Relaxed structures: Fm-3m VN(100) on Fm-3m Cu(111)

10 cells of VN(100) on 15 of Cu(111), with [021] along [3-41]; the film is strained by +1.2% and −2.6% in the plane and +0.7% along its normal. The learned potential PET-MAD placed the film on the substrate, for up to three pairs of terminations. DFT then relaxed up to 6 Å on each side of the interface, with the rest of the substrate held and the rest of the film rigid, and the same atoms of each slab alone.

The interface (90 Cu, 60 N and 60 V atoms), relaxed in r2SCAN+rVV10:
210
Lattice="-2.5239 8.7432 0 -8.8338 -2.1858 0 0 0 36" pbc="T T F"
Cu -7.571 -1.462 6.568
Cu -8.833 0.724 6.568
Cu -6.309 0.724 6.568
Cu -3.785 0.724 6.568
Cu -1.261 0.724 6.568
Cu -10.095 2.909 6.568
Cu -7.571 2.909 6.568
Cu -5.047 2.909 6.568
Cu -2.523 2.909 6.568
Cu -8.833 5.095 6.568
Cu -6.309 5.095 6.568
Cu -3.785 5.095 6.568
Cu -7.571 7.281 6.568
Cu -5.047 7.281 6.568
Cu -2.523 7.281 6.568
Cu -8.834 -0.734 8.595
Cu -6.31 -0.734 8.595
Cu -3.786 -0.734 8.595
Cu -7.572 1.452 8.595
Cu -5.048 1.452 8.595
Cu -2.524 1.452 8.595
Cu -8.834 3.638 8.595
Cu -6.31 3.638 8.595
Cu -3.786 3.638 8.595
Cu -1.262 3.638 8.595
Cu -10.096 5.823 8.595
Cu -7.572 5.824 8.595
Cu -5.048 5.824 8.595
Cu -2.524 5.824 8.595
Cu -3.786 8.009 8.595
Cu -8.829 -2.184 10.628
Cu -7.567 0.002 10.628
Cu -5.043 0.002 10.628
Cu -2.519 0.002 10.628
Cu -8.829 2.188 10.628
Cu -6.305 2.188 10.628
Cu -3.781 2.188 10.628
Cu -1.257 2.188 10.628
Cu -10.091 4.374 10.628
Cu -7.567 4.374 10.628
Cu -5.043 4.374 10.628
Cu -2.519 4.374 10.628
Cu -8.829 6.559 10.628
Cu -6.305 6.559 10.628
Cu -3.781 6.559 10.628
Cu -8.814 5.118 12.647
Cu -7.564 -1.441 12.658
Cu -8.835 0.739 12.671
Cu -6.277 0.734 12.655
Cu -3.775 0.71 12.74
Cu -1.264 0.719 12.678
Cu -10.1 2.917 12.675
Cu -7.543 2.929 12.651
Cu -5.027 2.895 12.727
Cu -2.525 2.902 12.686
Cu -6.275 5.085 12.704
Cu -3.782 5.089 12.705
Cu -7.535 7.282 12.675
Cu -5.042 7.269 12.729
Cu -2.529 7.283 12.681
Cu -7.528 1.475 14.631
Cu -8.812 3.667 14.629
Cu -8.85 -0.722 14.695
Cu -6.256 -0.727 14.651
Cu -1.287 3.632 14.727
Cu -10.086 5.845 14.655
Cu -7.514 5.819 14.7
Cu -5.044 1.418 14.838
Cu -2.491 1.451 14.764
Cu -6.267 3.609 14.787
Cu -3.755 3.638 14.783
Cu -5.019 5.805 14.834
Cu -2.529 5.822 14.752
Cu -3.776 8.011 14.76
Cu -3.768 -0.758 14.86
Cu -7.524 0.007 16.553
Cu -8.796 2.206 16.561
Cu -8.801 6.557 16.611
Cu -10.041 4.399 16.653
Cu -7.581 4.357 16.705
Cu -8.747 -2.151 16.753
Cu -2.481 0.039 16.828
Cu -3.741 2.171 16.764
Cu -6.353 2.143 16.92
Cu -1.164 2.245 16.927
Cu -5.012 4.297 16.882
Cu -2.461 4.447 16.925
Cu -6.287 6.466 16.938
Cu -3.749 6.628 16.873
Cu -5.056 -0.07 16.971
N -5.402 -0.466 19.038
N -9.504 0.405 19.003
N -2.972 1.004 19.029
N -7 1.892 18.995
N -4.706 3.519 19.013
N -8.734 4.331 18.996
N -2.24 4.94 19.012
N -6.299 5.894 19.03
N -10.32 6.747 19.011
N -3.915 7.338 19.017
V -7.557 -0.051 19.194
V -0.957 0.551 19.224
V -4.918 1.553 19.22
V -8.967 2.412 19.189
V -2.756 2.948 19.213
V -6.745 3.897 19.218
V -10.77 4.83 19.203
V -4.174 5.381 19.245
V -8.28 6.203 19.2
V -5.959 7.874 19.241
V -5.308 -0.506 21.067
V -9.347 0.381 21.051
V -3.124 1.054 21.107
V -7.176 1.925 21.055
V -4.582 3.453 21.101
V -8.621 4.319 21.074
V -2.387 5.006 21.062
V -6.433 5.885 21.087
V -10.445 6.752 21.076
V -3.81 7.374 21.094
N -7.372 -0.064 21.186
N -1.065 0.633 21.192
N -5.104 1.504 21.182
N -9.15 2.376 21.171
N -2.596 2.999 21.183
N -6.641 3.875 21.193
N -10.665 4.747 21.19
N -4.365 5.447 21.205
N -8.402 6.317 21.182
N -5.858 7.803 21.216
N -5.341 -0.501 23.206
N -9.377 0.379 23.2
N -3.057 1.052 23.215
N -7.097 1.934 23.204
N -4.588 3.424 23.208
N -8.623 4.315 23.206
N -2.304 4.979 23.205
N -6.338 5.87 23.212
N -10.376 6.732 23.215
N -3.821 7.365 23.21
V -7.299 -0.07 23.306
V -1.065 0.631 23.282
V -5.12 1.477 23.281
V -9.144 2.372 23.284
V -2.502 2.981 23.308
V -6.541 3.871 23.303
V -10.582 4.709 23.303
V -4.364 5.422 23.296
V -8.393 6.324 23.28
V -5.767 7.79 23.321
V -5.452 -0.465 25.279
N -7.471 -0.028 25.279
V -9.49 0.409 25.279
N -1.035 0.628 25.279
V -3.054 1.065 25.279
N -5.074 1.502 25.279
V -7.093 1.939 25.279
N -9.112 2.377 25.279
N -2.676 3.032 25.279
V -4.695 3.469 25.279
N -6.714 3.907 25.279
V -8.733 4.344 25.279
N -10.752 4.781 25.279
V -2.297 5 25.279
N -4.316 5.437 25.279
V -6.336 5.874 25.279
N -8.355 6.311 25.279
V -10.374 6.748 25.279
V -3.938 7.404 25.279
N -5.957 7.841 25.279
N -5.446 -0.471 27.317
N -9.485 0.403 27.317
N -3.049 1.059 27.317
N -7.087 1.933 27.317
N -4.689 3.463 27.317
N -8.727 4.338 27.317
N -2.291 4.993 27.317
N -6.33 5.867 27.317
N -10.368 6.742 27.317
N -3.932 7.398 27.317
V -7.466 -0.036 27.439
V -1.03 0.62 27.439
V -5.069 1.494 27.439
V -9.107 2.369 27.439
V -2.671 3.025 27.439
V -6.709 3.899 27.439
V -10.747 4.773 27.439
V -4.311 5.429 27.439
V -8.35 6.303 27.439
V -5.952 7.833 27.439
V -5.453 -0.464 29.242
V -9.492 0.41 29.242
V -3.056 1.066 29.242
V -7.094 1.94 29.242
V -4.696 3.47 29.242
V -8.734 4.345 29.242
V -2.298 5.001 29.242
V -6.337 5.875 29.242
V -10.375 6.749 29.242
V -3.939 7.405 29.242
N -7.468 -0.027 29.498
N -1.032 0.629 29.498
N -5.07 1.503 29.498
N -9.109 2.377 29.498
N -2.673 3.033 29.498
N -6.711 3.907 29.498
N -10.749 4.782 29.498
N -4.313 5.438 29.498
N -8.351 6.312 29.498
N -5.954 7.842 29.498

The strained slab of Fm-3m VN(100) alone (60 N and 60 V atoms), relaxed in r2SCAN+rVV10:
120
Lattice="-2.5239 8.7432 0 -8.8338 -2.1858 0 0 0 24" pbc="T T F"
N -5.433 -0.471 6.716
N -9.466 0.402 6.715
N -3.009 1.05 6.713
N -7.053 1.93 6.723
N -4.673 3.462 6.721
N -8.711 4.338 6.708
N -2.254 4.985 6.713
N -6.294 5.865 6.725
N -10.336 6.74 6.716
N -3.912 7.391 6.724
V -7.48 -0.03 6.993
V -0.969 0.609 6.994
V -4.995 1.488 6.992
V -9.053 2.368 6.991
V -2.675 3.019 6.991
V -6.732 3.907 6.993
V -10.744 4.776 6.993
V -4.232 5.414 6.993
V -8.295 6.296 6.991
V -5.971 7.841 6.992
V -5.312 -0.496 8.807
V -9.351 0.38 8.808
V -3.13 1.078 8.809
V -7.168 1.953 8.811
V -4.558 3.442 8.811
V -8.595 4.313 8.807
V -2.375 5.014 8.808
V -6.411 5.89 8.81
V -10.449 6.763 8.81
V -3.8 7.373 8.81
N -7.372 -0.051 8.925
N -1.071 0.635 8.923
N -5.109 1.51 8.921
N -9.149 2.384 8.92
N -2.577 3.009 8.922
N -6.617 3.884 8.925
N -10.653 4.758 8.924
N -4.353 5.444 8.924
N -8.391 6.318 8.919
N -5.858 7.818 8.924
N -5.357 -0.492 10.934
N -9.393 0.389 10.935
N -3.076 1.068 10.936
N -7.114 1.949 10.939
N -4.6 3.439 10.936
N -8.637 4.323 10.934
N -2.32 4.999 10.936
N -6.356 5.883 10.938
N -10.396 6.752 10.938
N -3.842 7.378 10.938
V -1.11 0.639 11.048
V -5.154 1.502 11.048
V -9.187 2.393 11.048
V -4.395 5.437 11.049
V -8.433 6.321 11.048
V -7.312 -0.053 11.057
V -2.517 2.994 11.056
V -6.552 3.885 11.056
V -10.596 4.744 11.056
V -5.795 7.812 11.057
V -5.433 -0.468 13.018
N -7.453 -0.03 13.018
V -9.472 0.407 13.018
N -1.017 0.625 13.018
V -3.036 1.062 13.018
N -5.055 1.5 13.018
V -7.074 1.937 13.018
N -9.093 2.374 13.018
N -2.657 3.03 13.018
V -4.676 3.467 13.018
N -6.696 3.904 13.018
V -8.715 4.341 13.018
N -10.734 4.778 13.018
V -2.279 4.997 13.018
N -4.298 5.434 13.018
V -6.317 5.871 13.018
N -8.336 6.308 13.018
V -10.355 6.746 13.018
V -3.919 7.401 13.018
N -5.938 7.839 13.018
N -5.428 -0.474 15.056
N -9.466 0.4 15.056
N -3.03 1.056 15.056
N -7.068 1.931 15.056
N -4.671 3.461 15.056
N -8.709 4.335 15.056
N -2.273 4.991 15.056
N -6.311 5.865 15.056
N -10.349 6.739 15.056
N -3.913 7.395 15.056
V -7.448 -0.038 15.179
V -1.012 0.618 15.179
V -5.05 1.492 15.179
V -9.088 2.366 15.179
V -2.652 3.022 15.179
V -6.69 3.896 15.179
V -10.729 4.771 15.179
V -4.293 5.426 15.179
V -8.331 6.301 15.179
V -5.933 7.831 15.179
V -5.435 -0.467 16.981
V -9.473 0.408 16.981
V -3.037 1.063 16.981
V -7.075 1.938 16.981
V -4.678 3.468 16.981
V -8.716 4.342 16.981
V -2.28 4.998 16.981
V -6.318 5.872 16.981
V -10.356 6.747 16.981
V -3.92 7.402 16.981
N -7.45 -0.03 17.237
N -1.014 0.626 17.237
N -5.052 1.5 17.237
N -9.09 2.375 17.237
N -2.654 3.03 17.237
N -6.692 3.905 17.237
N -10.731 4.779 17.237
N -4.295 5.435 17.237
N -8.333 6.309 17.237
N -5.935 7.839 17.237
